Relaxed surfaces of PtSSe (P3m1)

Miller indices refer to the conventional cell with roughly a = 3.6 Å, c = 5.0 Å. A slab's termination, or an adsorbate's site, needn't be the most stable one. Unless it was free, the lattice is the bulk crystal's, which may come from another functional.

A (0001) slab (3 Pt, 3 S and 3 Se atoms), relaxed in r2SCAN+rVV10 with the first 3 atoms held:
9
Lattice="3.6411 0 0 -1.8206 3.1533 0 0 0 27.1052" pbc="T T F"
Se 1.821 1.051 12.289
Pt 0 0 13.614
S 0 2.102 14.817
Se 1.821 1.051 7.064
Pt 0 0 8.4
S 0 2.102 9.597
Se 1.821 1.051 17.532
Pt 0 0 18.849
S 0 2.102 20.062

A (11-20) slab (20 Pt, 20 S and 20 Se atoms), relaxed in r2SCAN+rVV10:
60
Lattice="5.1786 0 0 0 12.6132 0 0 0 32.4256" pbc="T T F"
Se 4.554 11.518 7
S 1.001 7.182 7.108
Pt 0.389 9.317 7.431
Se 4.39 2.316 8.571
S 0.872 4.028 8.751
Pt 5.107 6.166 8.939
Se 3.9 8.348 8.864
Pt 0.226 0.082 8.965
S 1.331 10.607 9.086
Se 3.758 5.223 10.748
Pt 5.147 9.483 10.743
Se 3.87 11.625 10.661
S 1.229 1.111 10.844
Pt 5.144 3.161 10.802
S 1.156 7.381 10.771
Se 3.755 8.428 12.525
Pt 5.106 0.023 12.578
Se 3.775 2.119 12.579
S 1.109 4.231 12.61
Pt 5.093 6.329 12.568
S 1.132 10.541 12.578
S 1.09 1.072 14.41
Pt 5.078 3.18 14.403
Se 3.759 5.291 14.383
S 1.103 7.395 14.389
Pt 5.073 9.484 14.387
Se 3.738 11.58 14.377
Pt 5.056 0.021 16.213
Se 3.734 2.126 16.213
S 1.111 4.248 16.213
Pt 5.079 6.34 16.213
Se 3.744 8.439 16.213
S 1.089 10.538 16.213
S 1.09 1.072 18.016
Pt 5.078 3.18 18.022
Se 3.759 5.291 18.043
S 1.103 7.395 18.037
Pt 5.073 9.484 18.039
Se 3.738 11.58 18.049
Pt 5.106 0.023 19.848
Se 3.775 2.119 19.847
S 1.109 4.231 19.815
S 1.132 10.541 19.848
Pt 5.093 6.329 19.858
Se 3.755 8.428 19.9
S 1.229 1.111 21.581
Pt 5.144 3.161 21.624
Se 3.758 5.223 21.678
S 1.156 7.381 21.654
Pt 5.147 9.483 21.682
Se 3.87 11.625 21.765
S 1.331 10.607 23.34
Pt 0.226 0.082 23.46
Pt 5.107 6.166 23.487
Se 3.9 8.348 23.561
S 0.872 4.028 23.675
Se 4.39 2.316 23.855
Pt 0.389 9.317 24.995
S 1.001 7.182 25.317
Se 4.554 11.518 25.426

A (01-13) slab (10 Pt, 10 S and 10 Se atoms), relaxed in r2SCAN+rVV10 with the first 12 atoms held:
30
Lattice="3.6411 0 0 -1.8206 10.7846 0 0 0 29.0555" pbc="T T F"
S 0 9.792 11.653
Pt 1.821 8.293 12.202
Se 0 6.734 12.86
S 0 1.773 13.167
Pt 1.821 0.274 13.717
Se 1.821 9.5 14.375
S 1.821 4.539 14.681
Pt 0 3.04 15.231
Se 1.821 1.482 15.889
S 0 7.305 16.195
Pt 1.821 5.806 16.745
Se 0 4.248 17.403
S 1.821 1.426 7.288
Pt 1.821 10.748 7.899
Se 0 9.184 8.269
S 0 4.174 8.718
Pt 1.821 2.696 9.353
Se 0 1.156 10.01
S 1.821 6.998 10.142
Pt 0 5.504 10.74
Se 1.821 3.977 11.466
S 1.821 10.066 17.604
Pt 0 8.587 18.207
Se 1.821 7.048 18.919
S 1.821 2.051 18.996
Pt 0 0.611 19.603
Se 0 9.867 20.356
S 0 4.881 20.49
Pt 1.821 3.468 20.878
Se 0 1.983 21.72

A (10-13) slab (10 Pt, 10 S and 10 Se atoms), relaxed in r2SCAN+rVV10 with the first 18 atoms held:
30
Lattice="3.6411 0 0 1.8206 10.7846 0 0 0 31.0744" pbc="T T F"
Se 3.641 2.488 11.653
Pt 3.641 4.968 11.806
S 3.641 7.39 11.851
Se 3.641 10.506 13.167
Pt 1.821 2.202 13.32
S 1.821 4.624 13.365
Se 1.821 7.74 14.681
Pt 1.821 10.221 14.834
S 3.641 1.858 14.879
Se 3.641 4.974 16.195
Pt 3.641 7.455 16.348
S 3.641 9.876 16.394
Se 1.821 2.208 17.709
Pt 1.821 4.689 17.862
S 1.821 7.11 17.908
Se 1.821 10.227 19.223
Pt 3.641 1.923 19.377
S 3.641 4.344 19.422
Se 3.641 0.743 7.688
Se 3.641 8.18 8.678
Pt 3.641 10.638 9.013
Se 1.821 5.252 10.116
Pt 1.821 7.758 10.323
S 1.821 10.152 10.49
S 1.821 1.613 20.939
Se 3.641 7.457 20.889
Pt 3.641 9.974 20.892
S 1.821 9.692 22.432
Pt 1.821 7.386 22.596
S 3.641 7.012 24.007
